Relaxed surfaces of Cs4TlBr6 (P4/mnc)

Miller indices refer to the conventional cell with roughly a = 9.9 Å, c = 10.0 Å. A slab's termination, or an adsorbate's site, needn't be the most stable one. Unless it was free, the lattice is the bulk crystal's, which may come from another functional.

A (101) slab (24 Br, 16 Cs and 4 Tl atoms), relaxed in r2SCAN+rVV10 with the first 14 atoms held:
44
Lattice="9.5363 0 0 0 13.4546 0 0 0 29.8761" pbc="T T F"
Tl 0 6.694 12.866
Tl 4.768 13.421 12.866
Cs 8.09 2.666 13.526
Cs 6.214 9.393 13.526
Br 6.568 5.875 13.681
Br 7.737 12.602 13.681
Br 4.77 2.003 14.916
Br 9.534 8.731 14.916
Br 1.155 4.59 14.96
Br 3.613 11.317 14.96
Cs 1.448 0.616 15.568
Cs 3.32 7.343 15.568
Cs 8.088 6.012 16.89
Cs 6.216 12.739 16.89
Br 4.043 4.629 8.467
Br 4.599 9.572 8.492
Cs 2.262 1.876 8.913
Cs 1.797 7.26 8.935
Cs 7.062 11.996 9.014
Cs 6.371 6.553 10.074
Br 8.593 9.211 10.308
Br 0.071 4.211 10.363
Br 5.764 1.637 10.885
Br 4.503 11.429 11.13
Br 3.249 7.745 12.056
Br 2.058 0.822 12.194
Cs 3.45 4.226 12.248
Cs 1.234 10.768 12.447
Br 6.012 8.92 17.493
Br 8.442 1.923 17.669
Br 4.7 4.741 17.723
Br 0.074 11.612 17.73
Br 1.738 7.653 18.737
Br 2.736 0.821 18.901
Cs 1.369 4.169 19.013
Cs 3.37 10.763 19.013
Tl 4.883 6.947 19.669
Tl 0.046 13.41 19.76
Cs 8.456 9.182 20.232
Cs 5.997 2.575 20.266
Br 6.91 12.547 20.327
Br 7.704 5.704 20.389
Br 9.402 1.979 21.434
Br 1.113 11.685 21.556

A (111) slab (48 Br, 32 Cs and 8 Tl atoms), relaxed in r2SCAN+rVV10 with the first 34 atoms held:
88
Lattice="13.4546 0 0 -0.0665 23.3392 0 0 0 27.3728" pbc="T T F"
Br 2.07 1.199 12.01
Br 12.636 10.688 11.983
Br 8.764 12.869 12.01
Br 5.875 22.358 11.983
Cs 7.41 2.761 12.313
Cs 2.699 10.888 12.314
Cs 0.649 14.43 12.313
Cs 9.393 22.558 12.314
Br 11.384 2.171 12.641
Br 11.418 6.61 12.612
Br 4.623 13.84 12.641
Br 4.658 18.279 12.612
Br 2.104 7.53 13.315
Br 8.798 19.2 13.315
Cs 0.682 4.29 13.392
Cs 7.376 15.96 13.392
Tl 0.033 0.02 13.686
Tl 6.727 11.689 13.686
Cs 6.078 7.419 13.981
Cs 12.772 19.089 13.981
Br 4.657 4.179 14.058
Br 11.351 15.849 14.058
Br 8.831 9.539 14.732
Br 2.071 21.208 14.732
Br 8.797 5.099 14.761
Br 2.036 16.769 14.761
Cs 4.061 0.821 15.059
Cs 12.806 8.949 15.06
Cs 10.755 12.491 15.059
Cs 6.045 20.618 15.06
Br 7.579 1.021 15.389
Br 4.691 10.51 15.363
Br 0.819 12.691 15.389
Br 11.385 22.179 15.363
Tl 7.171 4.079 8.163
Cs 13.168 11.476 8.527
Cs 6.39 22.96 8.514
Br 11.579 8.238 8.602
Br 4.855 19.786 8.781
Br 9.156 1.836 9.168
Br 2.637 13.172 9.35
Br 4.996 2.699 9.448
Br 2.177 8.867 9.378
Br 8.743 20.429 9.518
Cs 12.932 1.439 9.573
Cs 6.185 13.049 9.559
Cs 10.672 5.004 9.666
Cs 3.568 16.51 9.696
Br 0.644 4.86 9.88
Br 7.181 16.695 9.93
Br 11.185 14.002 9.958
Cs 3.891 5.935 10.632
Br 7.436 5.965 10.57
Cs 10.678 17.404 10.554
Tl -0.006 7.803 10.848
Br 0.673 17.829 10.945
Tl 6.647 19.35 10.962
Cs 9.43 9.267 11.208
Cs 2.586 20.905 11.257
Br 5.967 9.957 11.426
Br 12.625 21.705 11.365
Br 0.797 1.759 15.953
Br 7.518 13.337 16.001
Cs 4.103 14.145 16.117
Cs 10.788 2.44 16.163
Tl 0.044 15.701 16.414
Br 6.022 17.216 16.427
Tl 6.769 3.903 16.519
Cs 2.867 5.773 16.739
Br 12.778 5.748 16.807
Cs 9.471 17.649 16.821
Br 12.967 18.358 17.444
Br 8.945 21.043 17.421
Br 6.118 6.844 17.49
Cs 9.545 6.705 17.707
Cs 3.126 18.54 17.674
Cs 7.283 10.265 17.801
Cs 0.508 22.005 17.812
Br 1.767 9.013 17.923
Br 11.4 14.618 17.857
Br 4.589 2.846 17.992
Br 4.056 21.879 18.023
Br 11.057 9.875 18.205
Br 1.838 15.265 18.596
Cs 7.045 0.233 18.849
Br 8.635 3.471 18.766
Cs 0.302 12.092 18.858
Tl 13.046 7.635 19.211

A (101) slab (24 Br, 16 Cs and 4 Tl atoms), relaxed in r2SCAN+rVV10 with the first 12 atoms held:
44
Lattice="9.5363 0 0 0 13.4546 0 0 0 28.5101" pbc="T T F"
Br 4.77 2.003 12.942
Br 9.534 8.731 12.942
Br 1.155 4.59 12.986
Br 3.613 11.317 12.986
Cs 1.448 0.616 13.594
Cs 3.32 7.343 13.594
Cs 8.088 6.012 14.916
Cs 6.216 12.739 14.916
Br 8.381 2.037 15.524
Br 5.923 8.765 15.524
Br 4.766 4.624 15.568
Br 0.002 11.352 15.568
Cs 6.251 6.018 8.229
Cs 8.054 12.746 8.229
Br 5.905 2.056 8.826
Br 8.399 8.783 8.826
Br 9.473 4.643 8.886
Br 4.831 11.37 8.886
Br 1.755 0.684 10.005
Br 3.014 7.411 10.005
Cs 3.241 3.892 10.298
Cs 1.527 10.62 10.298
Tl 4.689 0.043 10.798
Tl 0.079 6.77 10.798
Cs 8.055 2.693 11.631
Cs 6.25 9.421 11.631
Br 6.566 5.903 11.67
Br 7.739 12.631 11.67
Br 2.974 0.725 16.84
Br 1.794 7.452 16.84
Cs 1.483 3.934 16.879
Cs 3.285 10.661 16.879
Tl 4.85 6.584 17.713
Tl 9.455 13.311 17.713
Cs 6.293 2.732 18.211
Cs 8.012 9.46 18.211
Br 7.779 5.941 18.506
Br 6.525 12.668 18.506
Br 0.061 1.985 19.624
Br 4.707 8.712 19.624
Br 3.631 4.571 19.686
Br 1.137 11.298 19.686
Cs 3.283 0.611 20.281
Cs 1.485 7.338 20.281

A (211) slab (48 Br, 32 Cs and 8 Tl atoms), relaxed in r2SCAN+rVV10 with the first 37 atoms held:
88
Lattice="13.4546 0 0 -0.0665 16.4892 0 0 0 31.5227" pbc="T T F"
Tl 0 5.515 12.461
Tl -0.033 13.76 12.461
Br 2.071 11.384 12.73
Cs 6.045 10.718 12.843
Cs 9.427 6.889 13.259
Br 5.908 7.221 13.458
Cs 0.682 1.395 13.607
Br 11.418 3.842 13.645
Br 11.385 12.089 13.648
Cs 3.995 14.058 14.022
Br 4.657 1.068 14.198
Br 12.636 7.896 14.412
Br 7.513 14.136 14.401
Br 2.104 4.475 14.614
Cs 2.699 7.975 14.79
Br 8.797 1.701 15.167
Cs 6.078 4.148 15.205
Br 8.764 9.944 15.164
Br 0.786 14.812 15.354
Cs 10.722 15.143 15.553
Cs 0.649 11.315 15.97
Br 4.623 10.649 16.082
Tl 6.761 0.028 16.351
Tl 6.727 8.273 16.351
Br 8.831 5.897 16.62
Cs 12.806 5.231 16.733
Cs 2.733 1.402 17.149
Br 12.669 1.734 17.348
Br 4.691 6.602 17.538
Cs 7.376 12.397 17.497
Br 4.658 14.844 17.535
Cs 10.755 8.571 17.912
Br 11.351 12.071 18.088
Br 5.942 2.409 18.302
Br 0.819 8.649 18.29
Br 8.798 15.477 18.504
Cs 9.46 2.488 18.68
Br 4.555 4.799 8.169
Cs 1.253 5.822 8.27
Tl 6.701 2.56 8.462
Tl 7.03 11.348 8.638
Br 9.363 0.045 8.838
Cs 12.874 16.361 8.996
Br 4.671 9.752 9.322
Cs 2.895 12.738 9.408
Br 4.715 0.826 9.571
Br 12.801 12.844 9.588
Cs 6.658 6.976 9.915
Br 11.589 6.387 10.236
Cs 10.499 2.932 10.43
Br 0.561 3.095 10.388
Br 6.041 13.447 10.64
Br 8.793 9.842 10.652
Cs 9.523 13.444 10.899
Br 2.116 7.139 11.34
Cs 12.606 9.658 11.293
Br 1.98 15.497 11.371
Cs 3.857 3.667 11.538
Br 7.365 3.87 11.484
Cs 7.358 0.245 11.915
Br 11.397 16.119 12.212
Br 1.818 12.536 19.017
Cs 12.825 15.191 18.998
Br 1.83 4.269 19.142
Br 7.583 9.325 19.201
Cs 4.053 9.664 19.449
Cs 7.397 5.848 19.988
Br 11.564 4.992 20.058
Tl -0.039 11.101 20.349
Tl 0.017 2.737 20.43
Br 2.184 0.57 20.61
Cs 6.294 16.233 20.792
Cs 9.392 12.65 21.072
Br 11.544 9.489 21.247
Br 5.847 12.56 21.199
Br 11.6 1.094 21.311
Cs 0.82 6.98 21.512
Cs 4.14 3.466 21.712
Br 4.44 6.942 21.792
Br 7.564 2.913 21.899
Br 12.727 13.255 21.935
Br 1.891 10.332 22.203
Cs 2.732 13.848 22.226
Br 9.437 15.824 22.496
Br 9.434 7.326 22.633
Cs 6.669 9.38 22.767
Br 0.72 3.713 22.972
Cs 10.482 3.995 23.356

A (001) slab (48 Br, 32 Cs and 8 Tl atoms), relaxed in r2SCAN+rVV10 with the first 44 atoms held:
88
Lattice="9.5363 0 0 0 19.0728 0 0 0 33.5039" pbc="T T F"
Br 3.613 1.801 12.936
Br 7.737 3.614 12.935
Tl 4.768 4.769 12.935
Br 1.8 5.924 12.935
Br 5.923 7.737 12.935
Br 3.613 11.337 12.936
Br 7.737 13.15 12.935
Tl 4.768 14.306 12.935
Br 1.8 15.461 12.935
Br 5.923 17.274 12.935
Br 0.002 0.004 14.791
Br 0.002 9.54 14.791
Cs 6.216 1.447 15.307
Cs 1.448 3.323 15.309
Cs 8.09 6.218 15.307
Cs 3.322 8.09 15.309
Cs 6.216 10.984 15.307
Cs 1.448 12.86 15.309
Cs 8.09 15.754 15.307
Cs 3.322 17.626 15.309
Br 4.77 4.767 15.825
Br 4.77 14.304 15.825
Tl 0 0.002 17.68
Br 2.968 1.157 17.68
Br 8.381 2.97 17.679
Br 1.155 6.57 17.68
Br 6.568 8.383 17.68
Tl 0 9.538 17.68
Br 2.968 10.693 17.68
Br 8.381 12.506 17.679
Br 1.155 16.106 17.68
Br 6.568 17.92 17.68
Br 4.766 4.773 19.535
Br 4.766 14.309 19.535
Cs 6.214 1.45 20.051
Cs 1.446 3.322 20.053
Cs 8.088 6.216 20.051
Cs 3.32 8.093 20.053
Cs 6.214 10.987 20.051
Cs 1.446 12.859 20.053
Cs 8.088 15.753 20.051
Cs 3.32 17.629 20.053
Br 9.534 0 20.569
Br 9.534 9.536 20.569
Br 2.512 0.967 8.041
Br 8.571 2.514 8.039
Br 0.961 7.028 8.035
Br 7.022 8.575 8.039
Br 2.512 10.503 8.041
Br 8.571 12.051 8.039
Br 0.961 16.565 8.035
Br 7.022 18.112 8.039
Tl 9.535 0.003 8.397
Tl 9.535 9.539 8.397
Br 4.768 4.768 10.058
Br 4.768 14.304 10.058
Cs 6.212 1.468 10.486
Cs 1.466 3.324 10.488
Cs 8.068 6.213 10.483
Cs 3.324 8.068 10.483
Cs 6.212 11.004 10.486
Cs 1.466 12.86 10.488
Cs 8.068 15.749 10.483
Cs 3.324 17.604 10.483
Br 9.535 0 11.136
Br 9.535 9.536 11.136
Tl 4.766 4.772 22.531
Tl 4.766 14.309 22.531
Br 3.574 1.561 22.561
Br 7.975 3.577 22.561
Br 1.557 5.965 22.561
Br 5.963 7.979 22.561
Br 3.574 11.097 22.561
Br 7.975 13.113 22.561
Br 1.557 15.502 22.561
Br 5.963 17.516 22.561
Cs 6.415 1.471 24.73
Cs 1.47 3.124 24.73
Cs 8.067 6.417 24.73
Cs 3.122 8.067 24.73
Cs 6.415 11.008 24.73
Cs 1.47 12.66 24.73
Cs 8.067 15.953 24.73
Cs 3.122 17.604 24.73
Br 0.001 0.002 25.677
Br 0.001 9.538 25.677
Br 4.77 4.769 25.846
Br 4.77 14.305 25.846

A (100) slab (48 Br, 32 Cs and 8 Tl atoms), relaxed in r2SCAN+rVV10 with the first 44 atoms held:
88
Lattice="13.4546 0 0 -0.0665 13.4519 0 0 0 35.1617" pbc="T T F"
Cs 0.649 2.702 12.96
Cs 3.995 6.066 12.958
Cs 7.343 9.428 12.96
Cs 10.689 12.792 12.958
Br 7.513 5.911 13.312
Br 0.752 12.637 13.312
Br 0.786 5.911 14.481
Br 7.48 12.637 14.481
Cs 7.376 2.702 14.832
Cs 10.722 6.066 14.835
Cs 0.616 9.428 14.832
Cs 3.961 12.792 14.835
Br 11.351 2.094 15.125
Br 4.59 8.82 15.125
Tl 0 0 16.28
Br 2.036 2.05 16.283
Br 4.658 4.676 16.278
Tl 6.694 6.726 16.28
Br 8.731 8.776 16.283
Br 11.352 11.402 16.278
Br 8.798 4.632 17.435
Br 2.037 11.358 17.435
Cs 9.427 0.659 17.726
Cs 12.772 4.024 17.728
Cs 2.666 7.385 17.726
Cs 6.012 10.75 17.728
Br 5.908 0.815 18.08
Br 12.602 7.541 18.08
Br 12.636 0.815 19.249
Br 5.875 7.541 19.249
Cs 2.699 0.659 19.603
Cs 6.045 4.024 19.601
Cs 9.393 7.385 19.603
Cs 12.739 10.75 19.601
Br 2.071 4.632 19.894
Br 8.765 11.358 19.894
Tl 6.727 0 21.049
Br 8.764 2.05 21.046
Tl -0.033 6.726 21.049
Br 2.003 8.776 21.046
Br 11.385 4.676 21.051
Br 4.624 11.402 21.051
Br 4.623 2.094 22.204
Br 11.317 8.82 22.204
Br 5.889 0.843 8.199
Br 12.583 7.569 8.199
Cs 9.428 0.64 8.5
Cs 12.807 4.031 8.494
Cs 2.667 7.366 8.5
Cs 6.046 10.756 8.494
Br 12.837 0.622 9.27
Br 6.076 7.348 9.27
Br 2.443 4.27 10.012
Br 9.137 10.996 10.012
Cs 2.814 0.549 10.175
Cs 6.164 3.916 10.18
Cs 9.508 7.275 10.175
Cs 12.858 10.642 10.18
Br 8.892 2.136 11.504
Br 11.296 4.551 11.494
Br 2.131 8.862 11.504
Br 4.536 11.277 11.494
Tl 6.71 0.018 11.587
Tl 13.404 6.744 11.587
Br 4.548 2.169 12.724
Br 11.242 8.895 12.724
Cs 0.605 2.692 22.405
Cs 4.006 6.114 22.402
Cs 7.299 9.418 22.405
Cs 10.7 12.84 22.402
Br 7.555 5.871 22.895
Br 0.794 12.597 22.895
Br 0.787 5.912 23.796
Br 7.481 12.638 23.796
Cs 7.549 2.61 24.501
Cs 10.817 5.892 24.504
Cs 0.788 9.336 24.501
Cs 4.056 12.618 24.504
Br 11.543 1.904 24.846
Br 4.783 8.63 24.846
Tl 6.725 6.696 25.511
Tl -0.036 13.422 25.511
Br 1.814 1.909 25.672
Br 4.794 4.903 25.668
Br 8.508 8.635 25.672
Br 11.488 11.629 25.668
Br 8.342 5.086 26.961
Br 1.581 11.812 26.961

A (102) slab (72 Br, 48 Cs and 12 Tl atoms, net moment 0.9 μB), relaxed in r2SCAN+rVV10 with the first 70 atoms held:
132
Lattice="19.0728 0 0 9.5382 21.3029 0 0 0 31.7684" pbc="T T F"
Br 13.15 12.263 12.438
Br 22.687 12.263 12.438
Br 8.381 2.658 12.959
Br 17.918 2.658 12.959
Cs 12.857 8.301 13.115
Cs 22.393 8.301 13.115
Cs 12.86 18.95 13.114
Cs 22.396 18.95 13.114
Br 7.737 13.886 13.246
Br 17.274 13.886 13.246
Br 9.535 9.827 13.298
Br 19.071 9.827 13.298
Tl 14.306 14.92 13.76
Tl 23.842 14.92 13.76
Br 9.54 20.014 14.222
Br 19.077 20.014 14.222
Br 11.337 15.955 14.274
Br 20.874 15.955 14.274
Cs 6.216 0.237 14.405
Cs 15.752 0.237 14.405
Cs 6.215 10.891 14.406
Cs 15.751 10.891 14.406
Br 10.691 5.88 14.562
Br 20.228 5.88 14.562
Br 15.461 17.578 15.082
Br 24.997 17.578 15.082
Cs 1.446 1.915 15.24
Cs 10.982 1.915 15.24
Cs 10.985 12.569 15.241
Cs 20.521 12.569 15.241
Br 4.765 3.441 15.42
Br 14.302 3.441 15.42
Br 6.568 7.504 15.369
Br 16.105 7.504 15.369
Tl 9.536 8.538 15.884
Tl 19.073 8.538 15.884
Br 14.307 13.635 16.348
Br 23.844 13.635 16.348
Br 12.505 9.572 16.399
Br 22.041 9.572 16.399
Cs 8.088 4.507 16.527
Cs 17.624 4.507 16.527
Cs 8.091 15.16 16.528
Cs 17.627 15.16 16.528
Br 13.15 20.801 16.686
Br 22.687 20.801 16.686
Br 8.381 11.196 17.207
Br 17.918 11.196 17.207
Cs 3.322 6.185 17.362
Cs 12.858 6.185 17.362
Cs 12.857 16.839 17.363
Cs 22.393 16.839 17.363
Br 7.736 1.121 17.494
Br 17.272 1.121 17.494
Br 9.535 18.365 17.546
Br 19.071 18.365 17.546
Tl 4.767 2.155 18.008
Tl 14.304 2.155 18.008
Br 1.799 3.19 18.522
Br 11.336 3.19 18.522
Br 9.538 7.249 18.47
Br 19.075 7.249 18.47
Cs 6.216 8.775 18.653
Cs 15.752 8.775 18.653
Cs 15.751 19.429 18.654
Cs 25.288 19.429 18.654
Br 10.691 14.418 18.81
Br 20.228 14.418 18.81
Br 5.922 4.813 19.33
Br 15.459 4.813 19.33
Br 13.557 3.74 8.564
Br 16.841 5.771 8.711
Br 1.118 1.843 8.781
Cs 12.877 0.012 8.883
Cs 12.92 20.503 9.054
Br 9.473 1.445 9.384
Cs 16.731 2.343 9.645
Br 11.928 7.119 9.579
Tl 14.421 6.159 9.759
Br 10.693 18.252 10.292
Cs 6.038 2.591 10.372
Br 20.082 18.981 10.36
Br 15.269 8.638 10.562
Br 25.266 20.457 10.942
Cs 11.081 14.691 10.99
Br 4.884 5.827 11.099
Cs 20.439 14.454 11.098
Br 16.32 20.412 11.08
Cs 11.177 4.082 11.249
Br 23.593 16.211 11.151
Br 14.345 16.311 11.187
Cs 1.819 4.043 11.391
Tl 9.536 21.179 11.449
Tl 19.016 21.233 11.709
Br 3.337 1.018 12.149
Br 12.2 0.924 12.155
Br 14.473 4.988 12.175
Cs 7.88 17.428 12.217
Cs 17.608 6.616 12.307
Cs 8.049 6.686 12.306
Cs 17.611 17.281 12.382
Cs 11.066 10.414 19.447
Cs 10.999 21.105 19.36
Cs 20.564 10.523 19.509
Cs 20.572 20.982 19.488
Br 14.248 12.023 19.598
Br 25.555 16.013 19.683
Br 15.827 16.09 19.823
Tl 9.596 17.228 20.181
Tl 19.222 17.175 20.371
Br 4.749 0.861 20.536
Br 14.38 0.841 20.561
Br 23.85 11.33 20.635
Cs 7.942 12.979 20.581
Cs 17.491 13.167 20.665
Br 12.325 18.118 20.709
Cs 8.004 2.341 20.825
Cs 17.577 2.451 20.769
Br 22.311 18.086 20.761
Br 13.389 8.407 21.384
Cs 22.505 14.546 21.383
Br 27.542 19.847 21.391
Cs 12.771 14.758 21.618
Br 17.844 20.051 21.565
Br 16.866 9.875 21.891
Tl 14.295 10.843 22.036
Br 9.218 15.722 22.61
Br 11.728 11.532 22.771
Cs 25.234 17.783 22.776
Br 19.349 15.169 22.935
Cs 16.511 17.212 23.119
Br 15.219 12.893 23.526

A (110) slab (48 Br, 32 Cs and 8 Tl atoms), relaxed in r2SCAN+rVV10 with the first 40 atoms held:
88
Lattice="16.4914 0 0 -5.5687 15.5206 0 0 0 31.5" pbc="T T F"
Br 12.027 3.144 14.021
Br 1.684 4.62 14.021
Br 0.997 10.905 14.021
Br 7.145 12.381 14.021
Cs 2.452 1.181 14.479
Cs 8.529 2.704 14.476
Cs 5.183 5.061 14.476
Cs 11.259 6.584 14.479
Cs 7.913 8.941 14.479
Cs -2.501 10.464 14.476
Cs 10.644 12.821 14.476
Cs 0.229 14.345 14.479
Br 15.445 0.741 14.933
Br -1.734 7.025 14.933
Br 4.415 8.501 14.933
Br 3.728 14.785 14.933
Cs 12.371 0.001 16.524
Cs -1.392 3.883 16.524
Cs 1.341 7.761 16.524
Cs 4.07 11.643 16.524
Br 5.864 1.681 16.567
Br 7.848 6.085 16.567
Br 11.325 9.441 16.567
Br -3.182 13.845 16.567
Tl 0.002 0.003 17.849
Tl 8.248 0.003 17.849
Br 1.663 2.367 17.849
Br 9.911 2.366 17.846
Br 3.803 5.398 17.849
Tl -2.782 7.763 17.849
Tl 5.464 7.763 17.849
Br -1.119 10.126 17.846
Br 7.124 10.128 17.849
Br 9.265 13.159 17.849
Br 12.047 5.4 17.852
Br 1.017 13.16 17.852
Cs 4.125 0.005 19.174
Cs 6.858 3.883 19.174
Cs 9.586 7.765 19.174
Cs -4.172 11.643 19.174
Br 3.647 3.234 8.376
Br 10.059 4.524 8.377
Br 9.108 10.994 8.376
Br -0.971 12.284 8.377
Cs 6.858 3.857 9.634
Cs 9.561 7.757 9.634
Cs 12.32 11.618 9.634
Cs -1.469 15.517 9.634
Tl 2.949 3.729 11.063
Tl 10.761 4.035 11.065
Tl 8.41 11.49 11.063
Tl -0.269 11.795 11.065
Br 9.366 1.518 11.17
Br 1.053 1.564 11.173
Br 4.37 6.231 11.159
Br 12.634 6.22 11.162
Br -1.664 9.278 11.17
Br 6.514 9.324 11.173
Br 1.604 13.98 11.162
Br 9.832 13.991 11.159
Br 5.162 2.164 12.338
Br 8.539 5.589 12.338
Br 10.623 9.924 12.338
Br -2.491 13.35 12.338
Cs 12.396 0.008 12.4
Cs -1.394 3.909 12.4
Cs 1.366 7.768 12.4
Cs 4.068 11.669 12.4
Br 14.212 1.607 19.067
Br -0.502 6.157 19.067
Br 3.182 9.367 19.067
Br 4.96 13.918 19.067
Br 7.219 0.728 20.69
Br 6.494 7.039 20.69
Br 12.68 8.488 20.69
Br -4.536 14.799 20.69
Cs 10.725 1.175 21.332
Cs 0.268 2.729 21.334
Cs 13.443 5.04 21.337
Cs 2.99 6.592 21.335
Cs -0.305 8.935 21.332
Cs 5.73 10.489 21.334
Cs 2.413 12.801 21.337
Cs 8.451 14.352 21.335
Br 13.725 1.951 22.909
Br -0.012 5.817 22.909
Br 2.695 9.712 22.909
Br 5.449 13.577 22.909

A (100) slab (48 Br, 32 Cs and 8 Tl atoms, net moment 1.9 μB), relaxed in r2SCAN+rVV10 with the first 50 atoms held:
88
Lattice="13.4546 0 0 -0.0665 13.4519 0 0 0 35.4569" pbc="T T F"
Tl 6.727 0 12.96
Br 8.764 2.05 12.958
Br 11.385 4.676 12.962
Tl -0.033 6.726 12.96
Br 2.003 8.776 12.958
Br 4.624 11.402 12.962
Br 4.623 2.094 14.115
Br 11.317 8.82 14.115
Cs 0.649 2.702 14.408
Cs 3.995 6.066 14.406
Cs 7.343 9.428 14.408
Cs 10.689 12.792 14.406
Br 7.513 5.911 14.76
Br 0.752 12.637 14.76
Br 0.786 5.911 15.929
Br 7.48 12.637 15.929
Cs 7.376 2.702 16.28
Cs 10.722 6.066 16.283
Cs 0.616 9.428 16.28
Cs 3.961 12.792 16.283
Br 11.351 2.094 16.573
Br 4.59 8.82 16.573
Tl 0 0 17.728
Br 2.036 2.05 17.731
Br 4.658 4.676 17.726
Tl 6.694 6.726 17.728
Br 8.731 8.776 17.731
Br 11.352 11.402 17.726
Br 8.798 4.632 18.883
Br 2.037 11.358 18.883
Cs 9.427 0.659 19.174
Cs 12.772 4.024 19.176
Cs 2.666 7.385 19.174
Cs 6.012 10.75 19.176
Br 5.908 0.815 19.528
Br 12.602 7.541 19.528
Br 12.636 0.815 20.697
Br 5.875 7.541 20.697
Cs 6.045 4.024 21.049
Cs 12.739 10.75 21.049
Cs 2.699 0.659 21.051
Cs 9.393 7.385 21.051
Br 2.071 4.632 21.342
Br 8.765 11.358 21.342
Tl 6.727 0 22.497
Br 8.764 2.05 22.494
Br 11.385 4.676 22.499
Tl -0.033 6.726 22.497
Br 2.003 8.776 22.494
Br 4.624 11.402 22.499
Tl 0.351 13.29 8.246
Br 11.492 11.609 8.282
Br 2.986 3.649 9.118
Br 9.228 4.339 9.329
Br 2.23 11.139 9.326
Cs 12.739 4.009 9.479
Cs 9.584 0.815 9.633
Cs 2.709 7.412 9.557
Cs 5.799 10.626 9.71
Br 6.102 0.611 10.143
Br 12.648 7.491 10.366
Cs 6.139 4.003 11.089
Br 12.795 0.926 11.211
Cs 2.831 0.693 11.349
Br 5.721 7.556 11.409
Cs 9.25 7.127 11.465
Cs 12.823 10.844 11.506
Br 8.689 11.397 11.776
Br 1.754 4.934 11.921
Br 4.938 1.793 23.534
Br 11.393 8.781 23.681
Cs 7.26 9.333 23.95
Cs 10.833 13.054 23.989
Cs 3.861 6.029 24.113
Br 0.905 12.623 24.05
Br 7.351 5.801 24.255
Cs 0.552 2.722 24.366
Br 7.435 12.687 25.091
Br 0.59 6.114 25.318
Cs 0.83 9.55 25.745
Cs 10.565 5.91 25.824
Cs 3.918 12.764 25.899
Cs 7.407 2.716 25.98
Br 10.919 2.386 26.131
Br 4.4 9.041 26.132
Br 3.704 3.065 26.34
Tl 6.282 6.899 27.217
Br 8.597 8.576 27.176

A (211) slab (48 Br, 32 Cs and 8 Tl atoms), relaxed in r2SCAN+rVV10 with the first 49 atoms held:
88
Lattice="13.4546 0 0 -0.0665 16.4892 0 0 0 33.7112" pbc="T T F"
Cs 2.666 12.376 12.497
Br 12.602 12.708 12.696
Cs 7.376 6.882 12.844
Br 4.691 1.087 12.886
Br 4.658 9.329 12.882
Cs 10.755 3.056 13.259
Br 11.351 6.555 13.435
Br 0.819 3.134 13.638
Br 5.875 13.384 13.649
Br 8.798 9.962 13.852
Cs 9.393 13.462 14.027
Br 2.036 7.189 14.405
Cs 12.772 9.635 14.442
Br 2.003 15.431 14.401
Br 7.546 3.81 14.591
Cs 4.028 4.141 14.79
Cs 7.41 0.312 15.207
Br 11.317 16.136 15.32
Tl 0 5.515 15.588
Tl -0.033 13.76 15.588
Br 2.071 11.384 15.857
Cs 6.045 10.718 15.97
Cs 9.427 6.889 16.386
Br 5.908 7.221 16.585
Cs 0.682 1.395 16.734
Br 11.418 3.842 16.772
Br 11.385 12.089 16.775
Cs 3.995 14.058 17.149
Br 4.657 1.068 17.325
Br 12.636 7.896 17.539
Br 7.513 14.136 17.528
Br 2.104 4.475 17.741
Cs 2.699 7.975 17.917
Br 8.797 1.701 18.295
Cs 6.078 4.148 18.332
Br 8.764 9.944 18.291
Br 0.786 14.812 18.481
Cs 10.722 15.143 18.68
Cs 0.649 11.315 19.097
Br 4.623 10.649 19.209
Tl 6.761 0.028 19.478
Tl 6.727 8.273 19.478
Br 8.831 5.897 19.747
Cs 12.806 5.231 19.86
Cs 2.733 1.402 20.276
Br 12.669 1.734 20.475
Cs 7.376 12.397 20.624
Br 4.691 6.602 20.665
Br 4.658 14.844 20.662
Cs 6.694 5.458 8.414
Br 6.134 1.9 8.519
Cs 9.732 1.767 8.761
Cs 3.754 8.73 9.611
Br 4.727 12.109 9.636
Br 7.337 8.711 9.717
Br 12.944 2.435 9.814
Cs 2.924 2.273 10.229
Br 9.369 4.836 10.379
Br 8.747 12.699 10.552
Cs 6.15 15.22 10.55
Cs 10.65 9.689 10.824
Br 0.642 9.303 10.894
Br 4.364 5.361 11.026
Cs 0.547 5.791 11.301
Tl 6.88 2.854 11.648
Tl 6.656 11.044 11.631
Br 9.086 0.281 11.874
Cs 12.776 16.236 12.142
Cs 10.651 8.564 20.981
Br 6.017 2.336 21.33
Br 11.508 11.991 21.481
Br 8.754 15.544 21.522
Br 0.746 8.667 21.568
Cs 9.478 2.538 21.654
Br 1.952 4.688 22.324
Br 7.452 9.15 22.348
Br 1.622 12.664 22.458
Cs 4.038 9.781 22.58
Cs 12.28 15.257 22.767
Cs 7.271 5.612 22.909
Br 11.03 5.471 22.984
Tl 0.02 2.751 23.143
Tl -0.039 10.759 23.218
Br 1.756 0.664 23.623
Br 11.382 9.664 24.449
Br 11.356 1.718 24.617
Cs 0.2 6.755 24.749
Br 1.65 10.003 25.234
